Relaxed structures from a DFT study of S on O's site in Al2O3 (R-3c)

They can include metastable forms and reference structures, such as a clean host or a free molecule. Learned potentials proposed many of the starting structures, and made any amorphous part.

A periodic cell (Al76O113S, charge +5, net moment 1 μB), relaxed in HSE06:
190
Lattice="4.7596 10.9917 -4.3321 7.1393 -9.6178 -4.3321 -11.8989 -1.374 -4.3321" pbc="T T T"
Al -0.011 -0.069 -11.086
Al -0.001 -2.755 -10.589
Al 2.411 1.306 -10.563
Al -2.46 1.379 -10.559
O -0.704 1.412 -9.873
O 1.51 2.824 -9.875
O -0.816 4.033 -9.873
O 4.037 -1.271 -9.751
O -3.066 5.373 -9.758
O -3.158 -5.429 -9.747
O -0.943 -4.122 -9.748
O -3.111 -2.863 -9.732
O 1.646 -2.86 -9.748
O -0.738 -1.221 -9.745
O -3.313 0.009 -9.738
O 1.44 -0.01 -9.718
O 6.216 -0.004 -9.747
O 4.025 1.256 -9.738
O -3.114 2.882 -9.725
Al -0.012 -5.509 -8.911
Al -2.396 -1.353 -8.901
Al 2.399 -1.394 -8.904
Al 7.145 -1.356 -8.908
Al -4.796 2.743 -8.908
Al 4.754 2.733 -8.904
Al -2.367 6.878 -8.902
Al -4.663 -5.298 -8.753
Al -0.002 2.748 -8.778
Al -2.313 -4.064 -8.407
Al 2.331 -4.108 -8.441
Al 0.034 -0.06 -8.399
Al -4.785 0.002 -8.426
Al 4.768 -0.016 -8.425
Al 9.512 0.011 -8.424
Al -2.453 4.123 -8.404
Al 2.415 4.186 -8.396
Al -4.753 8.198 -8.423
O -1.678 -8.379 -7.588
O -6.44 -8.319 -7.563
O 0.679 -6.771 -7.583
O -3.996 -6.716 -7.554
O -6.171 -5.519 -7.635
O -1.456 -5.471 -7.582
O 3.226 -5.531 -7.639
O 0.714 -4.237 -7.579
O 3.118 -2.664 -7.582
O -6.392 -2.644 -7.581
O -1.629 -2.588 -7.58
O 7.874 -2.611 -7.578
O 0.943 -1.393 -7.569
O 5.691 -1.391 -7.582
O -3.822 -1.341 -7.575
O 10.442 -1.344 -7.572
O -6.432 -0.115 -7.585
O 3.123 -0.142 -7.589
O 7.862 -0.095 -7.58
O -1.621 -0.046 -7.581
O -4.068 1.491 -7.596
O 0.728 1.485 -7.581
O 5.459 1.489 -7.581
O 10.233 1.518 -7.581
O 3.233 2.747 -7.582
O -6.246 2.751 -7.584
O -1.464 2.752 -7.582
O 8.033 2.772 -7.567
O -4.061 4.008 -7.575
O 0.727 4.015 -7.581
O 5.451 4.008 -7.589
O -6.421 5.617 -7.577
O -1.618 5.552 -7.581
O 3.115 5.637 -7.565
O -3.819 6.841 -7.588
O 0.936 6.898 -7.585
O -6.402 8.117 -7.582
O -1.639 8.107 -7.575
O -4.035 9.693 -7.56
O -3.844 -9.652 -7.548
O 5.487 -4.286 -7.528
O -3.969 -4.181 -7.523
Al -4.758 -8.233 -6.901
Al 2.297 -6.911 -6.754
Al -7.199 -6.825 -6.76
Al -2.306 -6.842 -6.754
Al 2.413 1.311 -6.763
Al -2.459 1.378 -6.767
Al 0.034 5.558 -6.758
Al 0.013 -2.751 -6.727
Al -4.753 -2.691 -6.719
Al 4.764 -2.746 -6.738
Al 9.517 -2.701 -6.743
Al -7.154 1.37 -6.744
Al 7.103 1.37 -6.739
Al -4.78 5.494 -6.744
Al 4.761 5.509 -6.733
Al -2.36 9.596 -6.738
Al 4.54 -5.483 -6.41
Al -0.002 2.748 -6.386
Al 2.377 -9.628 -6.256
Al 0.001 -5.477 -6.254
Al -7.142 -1.374 -6.256
Al -2.367 -1.368 -6.252
Al 2.396 -1.405 -6.259
Al 7.14 -1.359 -6.263
Al -4.81 2.749 -6.266
Al -9.484 2.816 -6.341
Al 4.752 2.759 -6.26
Al -2.391 6.864 -6.26
Al 2.397 6.903 -6.252
Al 7.125 6.87 -6.251
Al -4.705 -5.43 -6.192
O -3.127 2.612 -5.452
O 4.041 -9.7 -5.412
O 6.447 -8.163 -5.394
O 1.655 -8.13 -5.411
O -0.952 -6.89 -5.414
O 3.896 -6.857 -5.42
S 7.084 -6.781 -5.41
O -3.083 -5.608 -5.378
O 1.657 -5.621 -5.425
O -5.482 -4.008 -5.405
O -0.726 -4.003 -5.411
O 4.045 -4.046 -5.422
O -8.059 -2.752 -5.41
O 1.466 -2.756 -5.409
O 6.242 -2.772 -5.409
O -3.298 -2.724 -5.407
O -10.254 -1.477 -5.416
O -5.492 -1.481 -5.413
O -0.718 -1.478 -5.422
O 4.048 -1.507 -5.416
O -7.902 0.105 -5.414
O -3.083 0.131 -5.415
O 1.672 0.117 -5.443
O 6.404 0.113 -5.417
O -10.439 1.323 -5.44
O -5.71 1.37 -5.418
O 3.805 1.393 -5.418
O -7.911 2.632 -5.421
O 6.394 2.634 -5.424
O -5.512 4.236 -5.421
O 4.021 4.241 -5.427
O -3.307 5.489 -5.425
O 1.437 5.513 -5.436
O 6.211 5.499 -5.415
O -0.74 6.718 -5.404
O 4.031 6.768 -5.406
O 1.653 8.376 -5.413
O 6.418 8.356 -5.416
O 3.849 9.644 -5.417
O -0.823 1.479 -5.288
O 1.507 2.685 -5.293
O -0.707 4.096 -5.292
Al -2.366 -4.082 -4.562
Al 2.376 -4.124 -4.565
Al 0.044 -0.057 -4.598
Al -4.787 0.001 -4.574
Al 4.77 -0.013 -4.574
Al -2.465 4.104 -4.64
Al 2.41 4.189 -4.606
Al 4.755 8.251 -4.574
Al 4.674 -8.245 -4.492
Al -9.484 -0.09 -4.493
Al 2.333 -6.855 -4.086
Al 0.009 -2.767 -4.086
Al -4.749 -2.726 -4.081
Al 4.763 -2.742 -4.094
Al -2.448 1.321 -4.077
Al 2.445 1.342 -4.078
Al -7.159 1.355 -4.101
Al 4.769 5.518 -4.091
Al -0.01 5.571 -4.071
Al -0.013 2.749 -3.931
O 3.087 -5.386 -3.254
O 0.763 -1.274 -3.267
O 3.317 -0.024 -3.253
O 0.76 1.248 -3.285
O -4.064 1.261 -3.251
O -1.707 2.848 -3.278
O 3.082 2.879 -3.251
O 0.901 4.162 -3.269
O 3.091 5.416 -3.264
O 0.929 -4.123 -3.247
O 3.132 -2.882 -3.246
O -1.638 -2.84 -3.245
O -4.025 -1.242 -3.247
O -6.232 -0.01 -3.249
O -1.433 0.011 -3.243
Al -2.376 -1.364 -2.404
Al 2.418 -1.401 -2.404
Al 0.054 -0.079 -2.004

A periodic cell (Al76O113S, charge +4), relaxed in HSE06:
190
Lattice="4.7596 10.9917 -4.3321 7.1393 -9.6178 -4.3321 -11.8989 -1.374 -4.3321" pbc="T T T"
O 0.943 1.304 -11.857
Al -0.02 -0.07 -11.076
Al -0.002 -2.758 -10.593
Al 2.406 1.308 -10.569
Al -2.465 1.382 -10.563
O -0.71 1.376 -9.864
O 1.532 2.836 -9.877
O -0.833 4.044 -9.883
O 4.035 -1.272 -9.754
O 6.213 -0.005 -9.752
O -3.077 5.379 -9.756
O -3.15 -5.415 -9.749
O -0.939 -4.121 -9.747
O -3.11 -2.86 -9.738
O 1.646 -2.863 -9.749
O -0.738 -1.234 -9.743
O -3.318 0.008 -9.739
O 1.446 -0.018 -9.714
O 4.025 1.257 -9.741
O -3.131 2.882 -9.71
Al -0.015 -5.511 -8.914
Al -2.397 -1.354 -8.904
Al 2.396 -1.395 -8.905
Al 7.143 -1.357 -8.912
Al -4.802 2.746 -8.905
Al 4.755 2.734 -8.906
Al -2.372 6.882 -8.905
Al -4.665 -5.296 -8.768
Al -0.002 2.746 -8.837
Al -2.317 -4.066 -8.411
Al 2.339 -4.113 -8.436
Al -4.786 0.005 -8.43
Al 0.03 -0.048 -8.409
Al 4.765 -0.017 -8.431
Al 9.512 0.009 -8.427
Al -2.451 4.121 -8.404
Al 2.408 4.184 -8.398
Al -4.757 8.217 -8.426
O -1.673 -8.368 -7.586
O 0.689 -6.766 -7.585
O -6.174 -5.527 -7.645
O -1.448 -5.465 -7.578
O 3.248 -5.523 -7.626
O 0.719 -4.233 -7.579
O 3.118 -2.662 -7.584
O -6.397 -2.645 -7.585
O -1.632 -2.59 -7.581
O 7.874 -2.613 -7.583
O 0.939 -1.39 -7.572
O 5.688 -1.392 -7.588
O 10.44 -1.351 -7.576
O -3.825 -1.339 -7.578
O -6.433 -0.115 -7.589
O -1.625 -0.051 -7.582
O 3.123 -0.141 -7.591
O 7.858 -0.1 -7.584
O -4.071 1.491 -7.595
O 0.73 1.489 -7.596
O 5.456 1.486 -7.585
O 10.229 1.505 -7.58
O -1.463 2.75 -7.597
O 3.237 2.749 -7.584
O -6.246 2.754 -7.586
O 8.02 2.753 -7.577
O -4.063 4.013 -7.573
O 0.721 4.017 -7.597
O 5.455 4.008 -7.589
O -6.422 5.616 -7.578
O -1.623 5.557 -7.585
O 3.117 5.636 -7.564
O -3.823 6.849 -7.59
O 0.933 6.9 -7.585
O -6.405 8.117 -7.581
O -1.64 8.11 -7.579
O -4.026 9.702 -7.573
O -6.517 -8.343 -7.514
O -3.961 -6.642 -7.513
O 5.496 -4.281 -7.542
O -3.977 -4.162 -7.534
Al -4.763 -8.216 -7.097
Al 2.406 1.315 -6.767
Al -2.454 1.382 -6.771
Al 0.032 5.551 -6.762
Al 2.314 -6.9 -6.75
Al -7.208 -6.822 -6.741
Al -2.293 -6.837 -6.736
Al 4.765 -2.755 -6.742
Al -4.757 -2.688 -6.725
Al 0.012 -2.747 -6.729
Al 9.518 -2.717 -6.742
Al -7.161 1.375 -6.747
Al 7.102 1.369 -6.745
Al -4.78 5.499 -6.744
Al 4.761 5.508 -6.734
Al -2.365 9.6 -6.745
Al 4.607 -5.511 -6.399
Al -0.002 2.748 -6.402
Al 2.373 -9.626 -6.261
Al 0.009 -5.472 -6.256
Al -7.148 -1.372 -6.26
Al -2.368 -1.365 -6.256
Al 2.396 -1.403 -6.263
Al 7.142 -1.359 -6.269
Al -9.527 2.776 -6.331
Al -4.809 2.75 -6.267
Al 4.749 2.759 -6.263
Al -2.391 6.866 -6.264
Al 2.396 6.901 -6.254
Al 7.118 6.876 -6.255
Al -4.695 -5.429 -6.19
O 6.369 -8.143 -5.456
O 1.67 0.114 -5.451
O -10.432 1.325 -5.479
O -3.129 2.616 -5.459
O 4.029 -9.712 -5.419
O 1.65 -8.13 -5.418
O -0.941 -6.88 -5.41
O 3.877 -6.86 -5.42
O -3.076 -5.592 -5.364
O 1.655 -5.617 -5.423
O 4.056 -4.054 -5.427
O -5.485 -4.006 -5.409
O -0.722 -3.998 -5.411
O 1.469 -2.755 -5.41
O 6.241 -2.765 -5.415
O -8.063 -2.749 -5.416
O -3.299 -2.72 -5.408
O -10.26 -1.471 -5.42
O -5.495 -1.479 -5.418
O -0.718 -1.478 -5.427
O 4.046 -1.509 -5.42
O -7.899 0.109 -5.421
O -3.089 0.133 -5.422
O 6.402 0.112 -5.422
O -5.71 1.373 -5.421
O 3.806 1.387 -5.425
O -7.914 2.632 -5.426
O 6.389 2.635 -5.424
O -5.51 4.235 -5.418
O 4.02 4.243 -5.43
O -3.305 5.491 -5.427
O 1.439 5.514 -5.445
O 6.206 5.503 -5.415
O -0.739 6.721 -5.411
O 4.029 6.771 -5.406
O 1.651 8.373 -5.416
O 6.414 8.361 -5.417
O 3.843 9.651 -5.422
O -0.828 1.476 -5.305
O 1.513 2.681 -5.312
O -0.707 4.103 -5.31
S 7.068 -6.743 -5.134
Al -2.362 -4.078 -4.559
Al 2.383 -4.126 -4.571
Al 0.041 -0.055 -4.596
Al -4.788 0.003 -4.578
Al 4.768 -0.014 -4.577
Al -2.46 4.104 -4.637
Al 2.407 4.186 -4.602
Al 4.753 8.26 -4.579
Al 4.691 -8.257 -4.518
Al -9.502 -0.055 -4.519
Al 2.342 -6.861 -4.089
Al 0.012 -2.76 -4.085
Al -4.751 -2.726 -4.085
Al 4.761 -2.747 -4.099
Al -2.448 1.324 -4.085
Al 2.442 1.342 -4.088
Al -7.161 1.361 -4.103
Al 4.76 5.52 -4.089
Al -0.006 5.569 -4.081
Al -0.013 2.748 -3.904
O 3.082 -5.383 -3.251
O 0.75 -1.265 -3.263
O -4.029 -1.242 -3.253
O -6.232 -0.007 -3.254
O -1.444 0.005 -3.264
O 3.313 -0.023 -3.258
O 0.759 1.241 -3.306
O -4.063 1.263 -3.255
O -1.711 2.849 -3.301
O 3.09 2.874 -3.271
O 0.908 4.164 -3.294
O 3.09 5.406 -3.261
O 0.926 -4.12 -3.247
O 3.127 -2.877 -3.249
O -1.639 -2.841 -3.247
Al -2.374 -1.36 -2.408
Al 2.398 -1.391 -2.406
Al 0.029 -0.015 -1.989

A periodic cell (Al76O113S, charge +2), relaxed in HSE06:
190
Lattice="4.7596 10.9917 -4.3321 7.1393 -9.6178 -4.3321 -11.8989 -1.374 -4.3321" pbc="T T T"
Al -0.023 -0.049 -11.04
Al 0.017 -2.75 -10.585
Al -2.408 1.365 -10.561
Al 2.388 1.343 -10.52
O -3.031 -5.302 -9.728
O -0.889 -4.1 -9.733
O 1.662 -2.866 -9.744
O -3.098 -2.828 -9.738
O -0.721 -1.269 -9.718
O 4.041 -1.28 -9.739
O -3.324 0.008 -9.721
O 1.461 -0.024 -9.714
O 6.214 -0.011 -9.746
O -0.723 1.252 -9.746
O 4.034 1.251 -9.734
O 1.668 2.843 -9.728
O -3.126 2.86 -9.723
O -0.934 4.121 -9.726
O -3.105 5.386 -9.745
Al 0.001 2.739 -8.978
Al -0.009 -5.507 -8.903
Al -2.388 -1.354 -8.895
Al 2.394 -1.394 -8.892
Al 7.15 -1.357 -8.901
Al -4.779 2.743 -8.914
Al 4.763 2.736 -8.897
Al -2.37 6.871 -8.907
Al -4.638 -5.306 -8.777
Al -2.302 -4.079 -8.41
Al 2.346 -4.117 -8.433
Al -4.785 -0.008 -8.425
Al 0.01 -0.024 -8.409
Al 4.768 -0.019 -8.416
Al 9.52 0.004 -8.41
Al -2.401 4.116 -8.424
Al 2.395 4.129 -8.416
Al -4.758 8.197 -8.415
Al -4.81 -8.388 -8.176
O -1.682 -8.38 -7.611
O 0.699 -6.773 -7.587
O -6.179 -5.486 -7.572
O -1.449 -5.492 -7.565
O 3.242 -5.533 -7.631
O 5.463 -4.26 -7.618
O 0.725 -4.24 -7.571
O 3.115 -2.663 -7.574
O -6.399 -2.64 -7.571
O -1.63 -2.606 -7.563
O 7.876 -2.618 -7.574
O -3.834 -1.358 -7.567
O 0.937 -1.384 -7.562
O 5.688 -1.393 -7.58
O 10.451 -1.364 -7.574
O -6.439 -0.115 -7.579
O -1.638 -0.083 -7.55
O 3.126 -0.138 -7.574
O 7.856 -0.107 -7.576
O -4.077 1.478 -7.592
O 0.748 1.476 -7.591
O 5.472 1.478 -7.576
O -6.245 2.749 -7.584
O -1.468 2.72 -7.598
O 8.042 2.746 -7.581
O -4.047 4.002 -7.584
O 0.719 4.012 -7.599
O 5.477 4.002 -7.585
O -6.407 5.615 -7.584
O -1.637 5.576 -7.555
O 3.118 5.612 -7.577
O -3.825 6.848 -7.583
O 0.935 6.891 -7.591
O -6.405 8.125 -7.571
O -1.642 8.113 -7.575
O -3.783 -9.673 -7.516
O -6.46 -8.365 -7.491
O -4.014 -6.774 -7.466
O -3.961 -4.191 -7.528
O 10.208 1.453 -7.5
O 3.274 2.741 -7.546
O -4.017 9.678 -7.548
Al -2.452 1.377 -6.778
Al 0.038 5.532 -6.776
Al -2.36 -6.875 -6.721
Al 2.318 -6.908 -6.738
Al -7.15 -6.85 -6.722
Al 0.016 -2.75 -6.72
Al 4.771 -2.769 -6.734
Al -4.749 -2.726 -6.715
Al 9.534 -2.704 -6.723
Al 2.396 1.32 -6.746
Al -7.168 1.377 -6.744
Al 7.125 1.379 -6.738
Al -4.767 5.485 -6.748
Al 4.764 5.497 -6.743
Al -2.365 9.594 -6.725
Al -0.003 2.732 -6.455
Al 4.625 -5.565 -6.421
Al 2.377 -9.635 -6.254
Al -7.147 -1.385 -6.26
Al 2.392 -1.402 -6.251
Al 7.145 -1.353 -6.255
Al -4.809 2.742 -6.278
Al 4.752 2.748 -6.258
Al -9.523 2.824 -6.31
Al -2.384 6.86 -6.264
Al 2.398 6.896 -6.266
Al 7.136 6.869 -6.257
Al -4.739 -5.511 -6.196
Al -0.005 -5.49 -6.25
Al -2.365 -1.374 -6.249
S 6.804 -5.721 -5.567
O 8.291 -6.556 -5.462
O -3.143 2.605 -5.477
O 1.449 5.521 -5.466
O 4.015 -9.74 -5.406
O 1.643 -8.145 -5.418
O -0.92 -6.887 -5.413
O 3.84 -6.891 -5.442
O -3.09 -5.606 -5.376
O 1.654 -5.621 -5.419
O 4.081 -4.074 -5.435
O -5.477 -4.013 -5.402
O -0.721 -4.005 -5.406
O -8.067 -2.751 -5.407
O 1.473 -2.763 -5.405
O -3.296 -2.728 -5.401
O 6.24 -2.721 -5.392
O -10.245 -1.454 -5.407
O -5.499 -1.485 -5.411
O -0.718 -1.482 -5.404
O 4.039 -1.515 -5.409
O -7.917 0.107 -5.417
O -3.098 0.121 -5.416
O 1.671 0.106 -5.422
O 6.397 0.117 -5.412
O -5.717 1.363 -5.421
O 3.81 1.382 -5.402
O -7.908 2.631 -5.42
O 6.39 2.634 -5.419
O -5.507 4.227 -5.422
O 4.027 4.235 -5.421
O -3.314 5.484 -5.436
O 6.211 5.496 -5.418
O -0.728 6.734 -5.418
O 4.035 6.762 -5.413
O 1.651 8.357 -5.41
O 6.411 8.362 -5.413
O 3.835 9.626 -5.41
O -0.818 1.459 -5.309
O 1.526 2.666 -5.329
O -0.707 4.099 -5.346
O 6.399 -8.24 -5.175
Al -2.458 4.096 -4.659
Al -2.368 -4.107 -4.568
Al 2.4 -4.139 -4.572
Al -4.793 -0.009 -4.571
Al 4.763 -0.022 -4.571
Al 2.404 4.19 -4.612
Al 4.749 8.257 -4.578
Al 4.736 -8.271 -4.55
Al -9.456 -0.124 -4.46
Al 0.04 -0.062 -4.539
Al 2.373 -6.874 -4.088
Al 0.014 -2.759 -4.072
Al 4.776 -2.755 -4.08
Al -4.751 -2.739 -4.084
Al -2.456 1.31 -4.1
Al 2.432 1.342 -4.071
Al -7.157 1.367 -4.1
Al 4.77 5.518 -4.094
Al -0.014 5.583 -4.108
Al -0.018 2.744 -3.935
O -1.738 2.829 -3.377
O 0.937 4.189 -3.39
O 3.113 -5.39 -3.252
O 3.122 -2.873 -3.252
O -6.241 -0.014 -3.253
O -4.073 1.25 -3.26
O 0.753 1.263 -3.279
O 3.107 5.414 -3.262
O 0.934 -4.129 -3.245
O -1.641 -2.852 -3.242
O -4.029 -1.254 -3.247
O 0.735 -1.262 -3.243
O -1.455 0.023 -3.235
O 3.309 -0.025 -3.245
O 3.071 2.872 -3.235
Al -2.364 -1.364 -2.389
Al 2.368 -1.384 -2.402
Al -0.031 0.111 -1.861

A periodic cell (Al76O113S, charge +3, net moment 1 μB), relaxed in HSE06:
190
Lattice="4.7596 10.9917 -4.3321 7.1393 -9.6178 -4.3321 -11.8989 -1.374 -4.3321" pbc="T T T"
Al 0.01 -0.01 -11.101
Al 0.03 -2.768 -10.617
Al -2.366 1.374 -10.594
Al 2.377 1.379 -10.58
O -0.917 -4.126 -9.769
O 1.67 -2.873 -9.756
O -0.682 -1.27 -9.793
O -0.932 4.115 -9.758
O -3.112 -5.375 -9.749
O -3.105 -2.845 -9.743
O 4.038 -1.278 -9.738
O -3.302 -0.006 -9.718
O 1.477 -0.007 -9.75
O 6.212 0.002 -9.729
O -0.719 1.258 -9.742
O 4.012 1.253 -9.708
O -3.125 2.811 -9.688
O 1.657 2.866 -9.738
O -3.121 5.363 -9.738
Al -2.298 -1.376 -9.015
Al -4.816 2.864 -9.004
Al -4.765 -5.494 -8.903
Al -0.006 -5.477 -8.896
Al 2.402 -1.394 -8.909
Al 7.139 -1.38 -8.908
Al 4.747 2.748 -8.886
Al 0.027 2.758 -8.928
Al -2.396 6.863 -8.898
Al -2.386 -4.16 -8.454
Al -4.829 -0.091 -8.541
Al 0.084 -0.009 -8.467
Al -4.76 -8.237 -8.41
Al 2.405 -4.127 -8.425
Al 4.763 0 -8.398
Al 9.527 -0.002 -8.437
Al -2.369 4.138 -8.443
Al 2.396 4.126 -8.414
Al -4.76 8.234 -8.427
O -1.566 -2.692 -7.663
O -3.848 -9.62 -7.582
O -6.418 -8.356 -7.57
O -1.695 -8.346 -7.565
O -4.036 -6.751 -7.572
O 0.713 -6.75 -7.563
O -6.217 -5.487 -7.576
O -1.457 -5.496 -7.579
O 3.318 -5.513 -7.591
O 0.761 -4.259 -7.59
O -4.026 -4.231 -7.578
O 5.499 -4.228 -7.582
O -6.425 -2.643 -7.577
O 3.126 -2.647 -7.586
O 7.883 -2.63 -7.583
O -3.876 -1.429 -7.585
O 0.958 -1.387 -7.595
O 5.694 -1.376 -7.578
O 10.451 -1.377 -7.6
O -1.568 -0.165 -7.628
O -6.383 -0.124 -7.56
O 3.121 -0.119 -7.566
O 7.881 -0.112 -7.584
O 0.737 1.494 -7.57
O 5.498 1.495 -7.559
O 10.243 1.484 -7.579
O -6.127 2.695 -7.576
O -1.394 2.809 -7.617
O 3.312 2.754 -7.56
O 8.066 2.751 -7.571
O -4.007 3.891 -7.562
O 0.755 4.028 -7.571
O -6.39 5.586 -7.585
O -1.648 5.604 -7.583
O 3.11 5.619 -7.58
O -3.839 6.843 -7.588
O 0.923 6.881 -7.584
O -6.407 8.119 -7.604
O -1.67 8.125 -7.556
O -4.047 9.724 -7.573
O 5.497 4.013 -7.549
O -3.873 1.058 -7.191
Al -7.133 -6.858 -6.754
Al 0.122 -2.794 -6.76
Al 9.536 -2.747 -6.756
Al -2.009 1.419 -6.82
Al 7.156 1.368 -6.793
Al -2.394 -6.858 -6.724
Al 2.363 -6.85 -6.72
Al -4.821 -2.82 -6.705
Al 4.769 -2.75 -6.741
Al -7.147 1.363 -6.725
Al 2.405 1.365 -6.731
Al -4.749 5.485 -6.74
Al 0.006 5.513 -6.736
Al 4.751 5.514 -6.747
Al -2.43 9.594 -6.691
Al -2.171 -1.655 -6.381
Al -4.756 -5.515 -6.257
Al -7.192 -1.391 -6.251
Al 2.403 -1.366 -6.258
Al 7.142 -1.394 -6.271
Al -2.373 6.859 -6.255
Al 2.379 6.879 -6.25
Al 7.141 6.902 -6.283
Al 2.368 -9.604 -6.159
Al -0.009 -5.507 -6.246
Al 4.767 -5.484 -6.234
Al -9.523 2.753 -6.249
Al -4.779 2.785 -6.16
Al 0.11 2.817 -6.244
Al 4.763 2.754 -6.242
S -3.605 0.01 -5.952
O 4.03 -9.72 -5.42
O 1.645 -8.12 -5.384
O 6.401 -8.134 -5.425
O -0.924 -6.869 -5.399
O 3.836 -6.873 -5.419
O -3.109 -5.604 -5.41
O 1.649 -5.606 -5.41
O 6.414 -5.607 -5.398
O -5.487 -4.028 -5.402
O -0.729 -3.996 -5.432
O 4.033 -4.013 -5.411
O -8.084 -2.768 -5.413
O -3.293 -2.736 -5.442
O 1.477 -2.749 -5.424
O 6.22 -2.749 -5.414
O -10.25 -1.486 -5.42
O -0.687 -1.491 -5.436
O 4.034 -1.495 -5.413
O -7.881 0.116 -5.401
O 1.663 0.118 -5.411
O 6.396 0.097 -5.432
O -10.444 1.375 -5.408
O -5.747 1.405 -5.357
O -0.891 1.379 -5.419
O 3.857 1.374 -5.399
O -3.076 2.568 -5.391
O 1.691 2.644 -5.395
O 6.456 2.647 -5.357
O -7.881 2.657 -5.41
O -5.487 4.242 -5.402
O -0.713 4.229 -5.411
O 4.06 4.241 -5.389
O -3.293 5.466 -5.433
O 1.467 5.5 -5.41
O 6.196 5.554 -5.43
O -0.723 6.751 -5.415
O 4.024 6.767 -5.419
O 1.64 8.373 -5.436
O 6.399 8.361 -5.432
O 3.824 9.634 -5.442
O -5.599 -1.539 -5.344
Al 4.764 -8.236 -4.568
Al -2.377 -4.134 -4.558
Al 2.383 -4.124 -4.579
Al -9.538 -0.011 -4.565
Al 0.021 0 -4.566
Al 4.73 -0.024 -4.569
Al 2.401 4.136 -4.556
Al -2.349 4.151 -4.557
Al 4.756 8.253 -4.597
Al -5.096 -0.027 -4.365
Al 2.376 -6.863 -4.08
Al -4.793 -2.77 -4.062
Al 0.001 -2.753 -4.092
Al 4.754 -2.756 -4.098
Al -7.241 1.442 -4.063
Al 2.384 1.383 -4.079
Al 0.019 5.501 -4.083
Al 4.751 5.506 -4.086
Al -2.379 1.494 -3.956
O 0.921 -4.117 -3.263
O 3.103 -2.858 -3.253
O -1.664 -2.845 -3.27
O -4.082 -1.232 -3.283
O 0.703 -1.249 -3.256
O -1.538 0.008 -3.343
O -4.07 1.25 -3.251
O 3.11 -5.388 -3.236
O 3.297 0 -3.243
O 0.712 1.262 -3.248
O -1.619 2.904 -3.219
O 3.12 2.861 -3.236
O 0.937 4.127 -3.241
O 3.125 5.38 -3.244
O -6.344 0.046 -3.143
Al -2.401 -1.367 -2.424
Al 2.36 -1.377 -2.409
Al 0.029 2.762 -2.379
Al 0.011 0.008 -1.912
